Relaxed surfaces of Tm6WO12 (R-3)

Miller indices refer to the conventional cell with roughly a = 9.6 Å, c = 9.1 Å. A slab's termination, or an adsorbate's site, needn't be the most stable one. Unless it was free, the lattice is the bulk crystal's, which may come from another functional.

A (0001) slab (48 O, 24 Tm and 4 W atoms), relaxed in r2SCAN+rVV10:
76
Lattice="9.5706 0 0 4.7853 8.2884 0 0 0 26.4906" pbc="T T F"
O 1.631 0.379 7.748
O 8.427 1.223 7.748
O 4.298 6.686 7.748
O 10.761 4.019 8.088
O 7.671 5.249 8.088
O 10.281 7.31 8.088
Tm 8.759 3.437 8.545
Tm 11.785 5.867 8.545
Tm 8.168 7.273 8.545
W 0 0 8.563
Tm 6.263 0.883 8.958
Tm 2.419 2.423 8.958
Tm 5.674 4.982 8.958
O 4.023 0.989 9.233
O 6.703 2.989 9.233
O 3.63 4.31 9.233
O 10.058 1.585 9.758
O 5.914 7.074 9.758
O 12.739 7.918 9.758
O 8.979 4.005 10.697
O 11.183 5.774 10.697
O 8.55 6.798 10.697
O 5.991 1.14 11.112
O 2.777 2.53 11.112
O 5.587 4.618 11.112
Tm 3.932 0.688 11.472
Tm 7.009 3.061 11.472
Tm 3.415 4.539 11.472
W 9.571 5.526 11.779
Tm 10.364 2.099 11.933
Tm 6.206 6.552 11.933
Tm 12.142 7.926 11.933
O 1.973 0.288 12.328
O 8.334 1.565 12.328
O 4.048 6.435 12.328
O 10.604 4.29 12.793
O 7.984 5.248 12.793
O 10.124 7.039 12.793
O 4.232 1.25 13.697
O 6.372 3.04 13.697
O 3.752 3.998 13.697
O 10.308 1.853 14.163
O 6.022 6.724 14.163
O 12.383 8 14.163
Tm 2.214 0.362 14.558
Tm 8.15 1.737 14.558
Tm 3.992 6.19 14.558
W 4.785 2.763 14.712
Tm 10.94 3.749 15.019
Tm 7.347 5.228 15.019
Tm 10.424 7.6 15.019
O 8.769 3.67 15.378
O 11.579 5.759 15.378
O 8.365 7.148 15.378
O 5.806 1.491 15.793
O 3.173 2.515 15.793
O 5.377 4.283 15.793
O 1.617 0.37 16.733
O 8.442 1.215 16.733
O 4.298 6.703 16.733
O 10.726 3.978 17.257
O 7.653 5.299 17.257
O 10.333 7.299 17.257
Tm 8.682 3.306 17.533
Tm 11.937 5.865 17.533
Tm 8.093 7.405 17.533
W 0 0 17.928
Tm 6.188 1.016 17.946
Tm 2.571 2.422 17.946
Tm 5.597 4.851 17.946
O 4.075 0.979 18.403
O 6.685 3.04 18.403
O 3.595 4.27 18.403
O 10.058 1.602 18.743
O 5.929 7.065 18.743
O 12.725 7.909 18.743

A (21-31) slab (48 O, 24 Tm and 4 W atoms), relaxed in r2SCAN+rVV10:
76
Lattice="6.3051 0 0 2.8758 12.8968 0 0 0 26.3601" pbc="T T F"
O 6.328 7.511 7.638
O 3.061 9.168 7.811
O 6.027 11.273 7.905
O 3.026 5.789 8.033
O 0.412 0.255 8.239
O 2.787 1.586 8.348
Tm 4.342 7.494 8.41
Tm 7.199 9.402 8.375
Tm 7.281 12.807 8.623
Tm 3.873 4.001 8.797
Tm 7.366 6.039 8.793
Tm 4.042 10.821 8.755
O 1.431 3.688 8.855
W 1.064 1.854 8.954
O 5.461 2.319 9.092
O 5.339 5.523 9.347
O 8.2 11.03 9.47
O 5.214 9.145 9.609
O 7.904 7.892 9.94
O 4.075 0.153 10.693
O 1.239 1.594 10.73
O 3.859 3.861 10.883
O 4.062 11.308 10.958
O 1.351 5.613 11.202
Tm 5 1.972 11.436
O 3.731 7.012 11.378
Tm 5.371 5.494 11.53
Tm 8.254 11.384 11.586
W 1.97 7.455 11.716
Tm 4.872 9.393 11.723
Tm 1.99 3.538 11.883
Tm 5.15 12.813 12.005
O 2.494 9.218 12.135
O 6.334 7.683 12.165
O 6.173 3.516 12.367
O 6.303 10.98 12.423
O 6.12 0.378 12.713
O 3.22 1.85 12.662
O 2.102 7.036 13.647
O 5.002 5.565 13.698
O 4.795 9.331 13.937
O 2.05 3.899 13.993
O 8.604 11.093 14.225
O 4.764 12.628 14.195
Tm 5.948 7.498 14.355
Tm 6.232 3.876 14.477
Tm 6.226 10.918 14.637
W 9.128 12.855 14.644
Tm 2.851 1.92 14.83
Tm 2.845 8.927 14.775
Tm 3.222 5.442 14.924
O 4.492 0.402 14.982
O 0.566 1.801 15.158
O 7.036 9.003 15.402
O 4.363 3.553 15.477
O 6.984 5.82 15.63
O 4.148 7.261 15.668
O 3.194 12.418 16.42
O 5.884 11.166 16.751
O 2.898 9.281 16.89
O 2.883 1.891 17.013
O 2.761 5.095 17.268
W 7.158 5.561 17.406
O 6.792 3.726 17.505
Tm 0.856 1.375 17.567
Tm 4.349 3.413 17.563
Tm 7.056 9.49 17.605
Tm 3.817 7.504 17.737
Tm 6.756 12.817 17.95
O 5.435 5.828 18.012
Tm 3.899 10.909 17.985
O 7.811 7.159 18.121
O 5.196 1.626 18.327
O 5.072 9.038 18.455
O 8.037 11.143 18.55
O 4.77 12.8 18.723

A (0001) slab (72 O, 36 Tm and 6 W atoms), relaxed in r2SCAN+rVV10 with the first 38 atoms held:
114
Lattice="9.5706 0 0 4.7853 8.2884 0 0 0 32.5642" pbc="T T F"
O 4.25 1.227 13.724
O 6.383 3.067 13.724
O 3.723 3.994 13.724
O 10.332 1.838 14.167
O 5.996 6.71 14.167
O 12.384 8.029 14.167
Tm 2.24 0.337 14.544
Tm 8.159 1.772 14.544
Tm 3.957 6.18 14.544
W 4.785 2.763 14.764
Tm 10.982 3.754 14.984
Tm 7.33 5.189 14.984
Tm 10.399 7.634 14.984
O 8.809 3.688 15.361
O 11.543 5.785 15.361
O 8.36 7.104 15.361
O 5.848 1.532 15.804
O 3.188 2.458 15.804
O 5.32 4.299 15.804
O 1.598 0.305 16.76
O 8.508 1.231 16.76
O 4.25 6.753 16.76
O 10.782 3.948 17.204
O 7.599 5.266 17.204
O 10.332 7.363 17.204
Tm 8.742 3.417 17.58
Tm 11.811 5.862 17.58
Tm 8.159 7.297 17.58
W 0 0 17.8
Tm 6.197 0.991 18.021
Tm 2.545 2.426 18.021
Tm 5.614 4.871 18.021
O 4.024 0.925 18.397
O 6.757 3.022 18.397
O 3.574 4.341 18.397
O 10.106 1.536 18.841
O 5.848 7.057 18.841
O 12.758 7.984 18.841
O 1.631 0.378 7.752
O 8.428 1.224 7.752
O 4.297 6.687 7.752
O 10.76 4.012 8.083
O 7.665 5.252 8.083
O 10.286 7.312 8.083
Tm 8.754 3.441 8.537
Tm 11.784 5.861 8.537
Tm 8.173 7.275 8.537
W 0 0 8.569
Tm 6.264 0.888 8.959
Tm 2.422 2.419 8.959
Tm 5.669 4.981 8.959
O 4.029 0.988 9.235
O 6.7 2.995 9.235
O 3.627 4.305 9.235
O 10.062 1.58 9.765
O 5.908 7.072 9.765
O 12.741 7.924 9.765
O 8.974 4.01 10.681
O 11.182 5.767 10.681
O 8.557 6.8 10.681
O 5.998 1.153 11.116
O 2.785 2.517 11.116
O 5.573 4.618 11.116
Tm 3.946 0.682 11.482
Tm 7.007 3.076 11.482
Tm 3.403 4.53 11.482
W 9.571 5.526 11.756
Tm 10.376 2.089 11.935
Tm 6.191 6.547 11.935
Tm 12.145 7.942 11.935
O 1.987 0.274 12.335
O 8.34 1.584 12.335
O 4.029 6.431 12.335
O 10.606 4.283 12.767
O 7.977 5.25 12.767
O 10.129 7.044 12.767
O 9.013 4.008 19.797
O 11.164 5.801 19.797
O 8.535 6.768 19.797
O 6.016 1.179 20.229
O 2.798 2.489 20.229
O 5.541 4.621 20.229
Tm 3.98 0.674 20.629
Tm 6.997 3.11 20.629
Tm 3.379 4.505 20.629
W 9.571 5.526 20.808
Tm 10.41 2.081 21.082
Tm 6.168 6.521 21.082
Tm 12.134 7.975 21.082
O 2.001 0.245 21.448
O 8.358 1.61 21.448
O 3.997 6.433 21.448
O 10.585 4.251 21.883
O 7.96 5.285 21.883
O 10.167 7.041 21.883
O 4.293 1.182 22.799
O 6.4 3.127 22.799
O 3.663 3.979 22.799
O 10.327 1.775 23.329
O 5.944 6.746 23.329
O 12.441 8.056 23.329
Tm 2.363 0.344 23.605
Tm 8.092 1.875 23.605
Tm 3.901 6.07 23.605
W 4.785 2.763 23.996
Tm 10.968 3.776 24.027
Tm 7.357 5.19 24.027
Tm 10.387 7.61 24.027
O 8.855 3.739 24.481
O 11.476 5.799 24.481
O 8.381 7.039 24.481
O 5.928 1.539 24.812
O 3.154 2.385 24.812
O 5.274 4.365 24.812
